Relaxed structures from a DFT study of Te on Si's site at the 30° Shockley partial in Si (Fd-3m)

They can include metastable forms and reference structures, such as a clean host or a free molecule. Learned potentials proposed many of the starting structures, and made any amorphous part.

The defect in the dipole's cell (Si575Te, charge +1, net moment 1 μB), relaxed in r2SCAN:
576
Lattice="20.5541 -18.8822 0.9265 19.5229 18.8822 -0.7957 0 0 15.3992" pbc="T T T"
Si 11.988 6.636 -0.262
Si 12.005 9.011 -0.298
Si 27.567 9.826 -0.266
Si 25.38 6.675 -0.181
Si 25.362 9.024 -0.186
Si 14.244 9.797 -0.187
Si 14.279 12.162 -0.15
Si 21.014 2.743 -0.054
Si 16.548 3.533 -0.088
Si 23.222 3.534 -0.081
Si 16.501 5.888 -0.148
Si 23.171 5.886 -0.129
Si 18.725 6.669 -0.123
Si 18.711 9.025 -0.132
Si 20.933 9.809 -0.131
Si 20.945 12.165 -0.096
Si 16.519 12.949 -0.097
Si 23.163 12.953 -0.127
Si 23.2 15.308 -0.057
Si 16.614 15.306 0.007
Si 18.841 16.109 0.011
Si 12.377 -0.41 0.138
Si 14.548 0.39 0.063
Si 21.111 0.39 0.051
Si 25.754 -2.742 0.233
Si 12.418 -2.777 0.262
Si 28.085 -6.665 0.406
Si 10.288 -6.034 0.435
Si 10.282 -3.726 0.435
Si 30.321 -5.844 0.522
Si 30.362 -3.453 0.453
Si 8.049 -6.725 0.556
Si 5.882 -2.771 0.675
Si 32.627 -2.705 0.865
Si 5.954 -0.39 0.853
Si 3.791 0.412 0.947
Si 39.564 -0.404 1.08
Si 37.375 0.404 1.136
Si 4.065 2.766 1.166
Si 6.333 3.531 1.245
Si 32.834 -0.362 1.293
Si 6.376 5.896 1.319
Si 33.117 3.618 1.44
Si 33.133 5.955 1.482
Si 8.626 6.646 1.519
Si 30.909 2.88 1.647
Si 28.7 6.718 1.603
Si 28.688 9.056 1.628
Si 10.877 9.837 1.586
Si 9.186 -0.624 1.717
Si 10.949 2.694 1.681
Si 13.139 5.874 1.688
Si 26.504 5.901 1.729
Si 24.253 9.806 1.748
Si 24.347 2.748 1.84
Si 13.174 3.513 1.764
Si 26.545 3.547 1.774
Si 19.841 5.883 1.809
Si 15.37 6.664 1.764
Si 22.058 6.667 1.796
Si 15.365 9.024 1.751
Si 22.039 9.02 1.789
Si 17.596 9.807 1.793
Si 17.618 12.166 1.831
Si 24.256 12.153 1.778
Si 19.846 12.954 1.841
Si 28.834 -0.37 1.928
Si 24.471 0.394 1.924
Si 17.675 2.745 1.858
Si 19.891 3.529 1.86
Si 19.91 15.31 1.926
Si 22.129 16.11 1.898
Si 15.591 -0.399 2.037
Si 22.266 -0.398 1.964
Si 11.245 0.368 2.036
Si 17.794 0.393 1.995
Si 17.971 -16.109 2.103
Si 20.195 -15.315 2.083
Si 20.171 -3.534 2.1
Si 15.715 -2.753 2.12
Si 22.389 -2.75 2.1
Si 20.24 -12.958 2.152
Si 15.823 -12.153 2.206
Si 22.47 -12.176 2.168
Si 15.82 -9.805 2.229
Si 22.484 -9.817 2.194
Si 18.036 -9.023 2.19
Si 24.717 -9.039 2.241
Si 18.011 -6.671 2.175
Si 24.703 -6.677 2.215
Si 13.567 -5.905 2.24
Si 20.227 -5.888 2.163
Si 13.52 -3.552 2.188
Si 26.901 -3.526 2.198
Si 11.387 -9.064 2.347
Si 26.935 -5.888 2.297
Si 9.172 -2.883 2.328
Si 29.125 -2.697 2.284
Si 30.895 0.621 2.259
Si 29.201 -9.853 2.404
Si 11.373 -6.726 2.37
Si 31.458 -6.661 2.48
Si 6.945 -5.955 2.501
Si 6.965 -3.617 2.549
Si 33.706 -5.905 2.678
Si 7.259 0.367 2.7
Si 33.759 -3.541 2.774
Si 36.029 -2.77 2.839
Si 2.723 -0.403 2.867
Si 0.534 0.403 2.923
Si 36.297 -0.415 3.051
Si 34.133 0.388 3.145
Si 7.478 2.708 3.152
Si 34.202 2.77 3.313
Si 32.026 6.722 3.425
Si 9.748 3.433 3.537
Si 29.79 3.722 3.536
Si 9.754 5.825 3.478
Si 29.787 6.03 3.54
Si 11.995 9.031 3.54
Si 11.988 6.649 3.582
Si 27.583 9.811 3.583
Si 14.317 2.734 3.728
Si 27.65 2.778 3.7
Si 16.496 5.882 3.704
Si 23.18 5.887 3.716
Si 18.722 6.665 3.728
Si 25.388 6.686 3.658
Si 18.712 9.022 3.718
Si 25.367 9.033 3.659
Si 14.233 9.814 3.66
Si 20.934 9.808 3.719
Si 14.258 12.183 3.692
Si 23.173 12.953 3.722
Si 27.688 0.409 3.819
Si 21.02 2.746 3.791
Si 16.542 3.525 3.765
Si 23.227 3.533 3.762
Si 20.952 12.165 3.752
Si 16.5 12.956 3.755
Si 16.552 15.315 3.842
Si 23.229 15.31 3.789
Si 18.947 -0.394 3.909
Si 25.517 -0.394 3.896
Si 14.436 0.385 3.946
Si 21.149 0.394 3.883
Si 18.795 16.109 3.856
Si 21.279 -16.111 4.002
Si 16.886 -15.31 4.05
Si 23.521 -15.319 4.025
Si 16.836 -3.539 4.042
Si 23.513 -3.54 4.046
Si 19.039 -2.748 4.009
Si 12.223 -0.428 4.045
Si 16.917 -12.954 4.113
Si 23.575 -12.96 4.096
Si 19.137 -12.17 4.085
Si 19.142 -9.813 4.112
Si 21.366 -9.032 4.115
Si 21.343 -6.676 4.096
Si 16.897 -5.89 4.1
Si 23.568 -5.896 4.122
Si 12.413 -2.774 4.121
Si 25.733 -2.743 4.08
Si 25.817 -12.186 4.161
Si 12.507 -9.83 4.244
Si 25.841 -9.819 4.18
Si 14.711 -9.027 4.163
Si 14.689 -6.678 4.153
Si 28.09 -6.66 4.247
Si 28.082 -9.04 4.298
Si 10.245 -5.913 4.292
Si 10.225 -3.553 4.3
Si 30.346 -3.447 4.272
Si 8.047 -6.725 4.408
Si 30.327 -5.836 4.357
Si 5.929 -2.79 4.519
Si 6.137 -0.428 4.64
Si 32.629 -2.731 4.686
Si 30.933 0.618 4.713
Si 3.93 0.394 4.75
Si 32.983 -0.399 5.036
Si 39.498 -0.404 4.966
Si 37.305 0.399 5.034
Si 4.086 2.758 5.005
Si 6.348 3.521 5.078
Si 6.385 5.889 5.159
Si 33.132 3.617 5.256
Si 33.139 5.954 5.325
Si 30.931 2.871 5.367
Si 8.631 6.645 5.363
Si 10.872 9.844 5.435
Si 10.922 2.681 5.545
Si 13.129 5.867 5.534
Si 28.695 6.726 5.502
Si 28.688 9.062 5.504
Si 13.158 3.499 5.615
Si 26.524 3.575 5.608
Si 26.492 5.92 5.579
Si 15.362 6.66 5.612
Si 22.061 6.666 5.643
Si 15.36 9.024 5.592
Si 22.04 9.018 5.638
Si 17.593 9.805 5.639
Si 24.254 9.8 5.599
Si 24.254 12.147 5.633
Si 28.977 -0.343 5.673
Si 17.682 2.746 5.705
Si 24.334 2.754 5.695
Si 19.897 3.529 5.708
Si 19.845 5.883 5.657
Si 17.616 12.164 5.67
Si 19.846 12.953 5.684
Si 22.133 16.11 5.729
Si 15.628 -0.4 5.842
Si 22.23 -0.396 5.838
Si 17.823 0.394 5.816
Si 24.424 0.4 5.809
Si 19.907 15.311 5.753
Si 20.184 -15.316 5.94
Si 20.147 -3.537 5.944
Si 22.352 -2.75 5.935
Si 17.956 -16.113 5.96
Si 20.234 -12.959 6.005
Si 22.464 -12.173 6.02
Si 22.482 -9.814 6.044
Si 18.034 -9.024 6.041
Si 18.006 -6.673 6.028
Si 20.221 -5.89 6.013
Si 13.531 -3.555 6.038
Si 26.9 -3.51 6.037
Si 15.726 -2.753 5.963
Si 11.088 0.349 5.986
Si 15.825 -12.152 6.05
Si 15.82 -9.804 6.078
Si 24.716 -9.033 6.091
Si 24.705 -6.67 6.062
Si 13.574 -5.907 6.083
Si 26.938 -5.877 6.134
Si 29.135 -2.678 6.101
Si 29.201 -9.854 6.249
Si 11.387 -9.064 6.173
Si 11.378 -6.728 6.172
Si 31.445 -6.653 6.327
Si 9.147 -2.873 6.307
Si 6.94 -5.959 6.357
Si 6.949 -3.622 6.43
Si 33.691 -5.896 6.537
Si 33.725 -3.53 6.638
Si 35.993 -2.762 6.7
Si 2.784 -0.403 6.661
Si 0.591 0.402 6.728
Si 7.093 0.396 6.654
Si 36.155 -0.397 6.944
Si 9.142 -0.621 6.962
Si 33.947 0.425 7.046
Si 7.449 2.725 7.022
Si 34.157 2.787 7.168
Si 9.746 5.829 7.33
Si 32.029 6.722 7.27
Si 9.733 3.441 7.393
Si 29.845 3.55 7.371
Si 29.831 5.91 7.383
Si 11.986 6.643 7.429
Si 11.999 9.022 7.378
Si 27.568 9.825 7.435
Si 27.637 2.814 7.522
Si 16.501 5.888 7.55
Si 25.379 6.677 7.517
Si 25.362 9.024 7.514
Si 14.237 9.809 7.506
Si 14.264 12.177 7.531
Si 27.803 0.483 7.569
Si 14.33 2.736 7.573
Si 21.014 2.744 7.645
Si 16.549 3.532 7.612
Si 23.22 3.535 7.616
Si 23.171 5.887 7.57
Si 18.726 6.668 7.576
Si 18.71 9.025 7.566
Si 20.934 9.808 7.568
Si 20.945 12.164 7.601
Si 16.508 12.954 7.596
Si 23.163 12.951 7.572
Si 23.2 15.307 7.64
Si 25.61 -0.383 7.705
Si 21.109 0.391 7.748
Si 16.581 15.313 7.666
Si 18.819 16.109 7.691
Si 21.292 -16.113 7.842
Si 12.378 -0.41 7.838
Si 18.906 -0.397 7.773
Si 14.55 0.39 7.764
Si 16.861 -15.315 7.902
Si 23.532 -15.322 7.864
Si 23.58 -12.963 7.939
Si 19.129 -12.173 7.937
Si 21.342 -6.677 7.944
Si 16.833 -3.536 7.898
Si 23.47 -3.536 7.871
Si 19.038 -2.749 7.867
Si 25.676 -2.741 7.881
Si 16.907 -12.958 7.964
Si 25.822 -12.194 8.004
Si 19.139 -9.817 7.962
Si 25.839 -9.825 8.025
Si 14.706 -9.031 8.014
Si 21.363 -9.033 7.964
Si 14.679 -6.681 8.006
Si 16.889 -5.89 7.953
Si 23.565 -5.893 7.966
Si 12.422 -2.777 7.963
Si 12.492 -9.815 8.093
Si 28.079 -9.044 8.143
Si 28.078 -6.664 8.089
Si 10.289 -6.034 8.135
Si 10.286 -3.726 8.137
Si 30.317 -3.437 8.096
Si 30.307 -5.831 8.209
Si 8.05 -6.726 8.257
Si 5.883 -2.772 8.374
Si 32.588 -2.708 8.569
Si 5.955 -0.391 8.552
Si 3.791 0.411 8.645
Si 39.558 -0.405 8.773
Si 37.368 0.402 8.825
Si 4.065 2.765 8.864
Si 6.333 3.53 8.944
Si 32.824 -0.368 8.987
Si 6.375 5.894 9.017
Si 33.11 3.614 9.13
Si 33.13 5.952 9.178
Si 8.625 6.644 9.217
Si 30.901 2.874 9.344
Si 28.7 6.718 9.306
Si 28.689 9.056 9.331
Si 10.881 9.818 9.279
Si 9.187 -0.624 9.417
Si 10.95 2.694 9.379
Si 13.139 5.878 9.381
Si 26.501 5.907 9.432
Si 15.363 9.028 9.442
Si 24.254 9.803 9.45
Si 24.342 2.753 9.541
Si 13.174 3.515 9.46
Si 26.538 3.556 9.473
Si 19.842 5.883 9.509
Si 15.369 6.666 9.46
Si 22.059 6.667 9.497
Si 22.039 9.019 9.489
Si 17.594 9.81 9.489
Si 17.615 12.169 9.521
Si 24.257 12.151 9.478
Si 19.844 12.955 9.536
Si 28.773 -0.277 9.569
Si 24.461 0.399 9.619
Si 17.677 2.745 9.559
Si 19.894 3.529 9.561
Si 19.898 15.312 9.61
Si 22.121 16.109 9.589
Si 28.85 -2.593 9.677
Si 15.593 -0.399 9.737
Si 22.259 -0.397 9.663
Si 11.246 0.368 9.735
Si 17.797 0.393 9.697
Si 17.967 -16.112 9.797
Si 20.192 -15.318 9.78
Si 20.164 -3.534 9.802
Si 26.752 -3.545 9.842
Si 15.721 -2.753 9.823
Si 22.377 -2.749 9.798
Si 20.237 -12.961 9.85
Si 15.82 -12.156 9.904
Si 22.467 -12.18 9.866
Si 15.819 -9.807 9.928
Si 22.477 -9.821 9.892
Si 18.035 -9.025 9.89
Si 24.709 -9.046 9.937
Si 18.009 -6.672 9.875
Si 24.688 -6.685 9.911
Si 13.569 -5.904 9.941
Si 20.226 -5.889 9.862
Si 13.524 -3.552 9.89
Si 30.882 0.606 9.945
Si 11.387 -9.063 10.048
Si 26.917 -5.899 9.977
Si 9.171 -2.883 10.028
Si 29.198 -9.856 10.096
Si 11.375 -6.726 10.071
Si 31.471 -6.68 10.142
Si 6.945 -5.955 10.201
Si 6.964 -3.617 10.249
Si 33.714 -5.907 10.384
Si 33.798 -3.541 10.444
Si 7.259 0.366 10.4
Si 36.055 -2.766 10.531
Si 2.721 -0.404 10.564
Si 0.53 0.401 10.618
Si 36.3 -0.409 10.747
Si 34.139 0.405 10.823
Si 7.478 2.707 10.852
Si 34.204 2.782 11.004
Si 32.027 6.718 11.124
Si 9.748 3.433 11.236
Si 29.792 3.714 11.238
Si 9.754 5.824 11.177
Si 29.789 6.024 11.242
Si 12.002 9.023 11.238
Si 11.991 6.643 11.28
Si 27.582 9.811 11.284
Si 14.317 2.736 11.426
Si 27.645 2.787 11.402
Si 16.496 5.883 11.401
Si 23.18 5.886 11.419
Si 18.721 6.666 11.427
Si 25.39 6.68 11.367
Si 18.71 9.023 11.415
Si 25.368 9.029 11.364
Si 14.24 9.807 11.358
Si 20.933 9.809 11.418
Si 14.272 12.175 11.39
Si 20.95 12.166 11.449
Si 23.172 12.954 11.42
Si 27.671 0.422 11.514
Si 21.022 2.745 11.494
Si 16.542 3.526 11.464
Si 23.229 3.533 11.467
Si 16.511 12.955 11.453
Si 16.572 15.313 11.539
Si 23.221 15.311 11.485
Si 18.949 -0.394 11.612
Si 25.504 -0.388 11.593
Si 14.436 0.387 11.645
Si 21.152 0.392 11.588
Si 18.807 16.109 11.553
Si 21.276 -16.114 11.699
Si 16.89 -15.307 11.746
Si 23.518 -15.323 11.723
Si 16.842 -3.538 11.747
Si 19.047 -2.748 11.718
Si 12.224 -0.428 11.745
Si 16.918 -12.952 11.811
Si 23.571 -12.965 11.795
Si 19.137 -12.169 11.785
Si 19.142 -9.813 11.812
Si 21.365 -9.032 11.814
Si 21.341 -6.676 11.796
Si 16.899 -5.891 11.801
Si 23.566 -5.896 11.822
Si 23.499 -3.54 11.751
Si 12.413 -2.774 11.821
Si 25.712 -2.735 11.778
Si 25.813 -12.196 11.86
Si 12.507 -9.832 11.944
Si 25.828 -9.831 11.878
Si 14.712 -9.028 11.863
Si 14.69 -6.679 11.853
Si 28.043 -6.69 11.947
Te 30.435 -3.457 11.878
Si 28.073 -9.067 11.996
Si 10.245 -5.914 11.992
Si 10.224 -3.553 12
Si 8.046 -6.725 12.108
Si 30.331 -6.095 12.09
Si 5.923 -2.79 12.216
Si 6.134 -0.428 12.338
Si 3.927 0.393 12.448
Si 30.945 0.595 12.397
Si 32.972 -2.68 12.477
Si 39.5 -0.404 12.665
Si 37.309 0.402 12.732
Si 4.084 2.757 12.704
Si 33.031 -0.344 12.755
Si 6.347 3.519 12.778
Si 6.383 5.887 12.86
Si 33.137 3.612 12.957
Si 33.138 5.951 13.025
Si 30.937 2.854 13.065
Si 8.631 6.64 13.064
Si 10.886 9.805 13.148
Si 10.921 2.681 13.244
Si 13.129 5.866 13.237
Si 28.697 6.722 13.203
Si 28.688 9.059 13.204
Si 13.157 3.499 13.315
Si 26.535 3.555 13.329
Si 26.497 5.907 13.289
Si 15.363 6.658 13.311
Si 22.06 6.666 13.343
Si 15.363 9.02 13.294
Si 22.038 9.019 13.337
Si 17.595 9.804 13.339
Si 24.253 9.801 13.299
Si 24.251 12.149 13.333
Si 28.976 -0.329 13.362
Si 17.682 2.746 13.405
Si 24.339 2.751 13.4
Si 19.897 3.53 13.409
Si 19.844 5.884 13.356
Si 17.622 12.163 13.372
Si 19.85 12.954 13.384
Si 22.134 16.111 13.43
Si 15.628 -0.4 13.542
Si 22.238 -0.399 13.545
Si 17.823 0.394 13.518
Si 24.433 0.397 13.521
Si 19.909 15.311 13.457
Si 20.185 -15.315 13.638
Si 17.957 -16.11 13.659
Si 20.235 -12.958 13.704
Si 22.465 -12.173 13.72
Si 22.482 -9.813 13.744
Si 18.036 -9.024 13.742
Si 18.008 -6.672 13.729
Si 20.224 -5.89 13.716
Si 13.53 -3.555 13.738
Si 20.163 -3.536 13.657
Si 26.892 -3.524 13.728
Si 15.726 -2.753 13.664
Si 22.376 -2.751 13.659
Si 11.087 0.349 13.685
Si 15.826 -12.154 13.751
Si 15.82 -9.805 13.779
Si 24.717 -9.036 13.792
Si 24.702 -6.672 13.763
Si 13.574 -5.907 13.783
Si 11.387 -9.066 13.873
Si 11.378 -6.73 13.871
Si 26.939 -5.889 13.851
Si 29.098 -2.639 13.922
Si 29.201 -9.859 13.954
Si 9.143 -2.872 14.005
Si 31.48 -6.701 14.08
Si 6.938 -5.958 14.056
Si 6.945 -3.621 14.128
Si 33.726 -5.92 14.247
Si 33.853 -3.563 14.425
Si 36.079 -2.763 14.431
Si 2.783 -0.402 14.361
Si 0.591 0.402 14.429
Si 7.091 0.395 14.353
Si 9.141 -0.62 14.661
Si 36.173 -0.393 14.652
Si 7.448 2.725 14.723
Si 33.974 0.451 14.773
Si 34.171 2.806 14.877
Si 9.746 5.827 15.033
Si 32.03 6.718 14.971
Si 9.732 3.44 15.093
Si 29.855 3.542 15.071
Si 29.832 5.905 15.081
Si 27.66 2.773 15.242
Si 27.842 0.424 15.322
Si 14.329 2.737 15.273
Si 25.63 -0.392 15.414
Si 21.292 -16.112 15.543
Si 18.907 -0.396 15.473
Si 16.873 -15.307 15.605
Si 23.532 -15.322 15.564
Si 23.58 -12.962 15.639
Si 19.134 -12.168 15.637
Si 21.349 -6.673 15.646
Si 16.833 -3.537 15.598
Si 23.525 -3.535 15.594
Si 19.039 -2.749 15.57
Si 16.912 -12.951 15.665
Si 25.823 -12.194 15.705
Si 19.144 -9.812 15.662
Si 25.842 -9.824 15.728
Si 14.706 -9.032 15.714
Si 21.368 -9.03 15.666
Si 14.679 -6.682 15.706
Si 16.889 -5.89 15.652
Si 23.575 -5.892 15.673
Si 12.492 -9.818 15.793
Si 28.082 -9.046 15.849
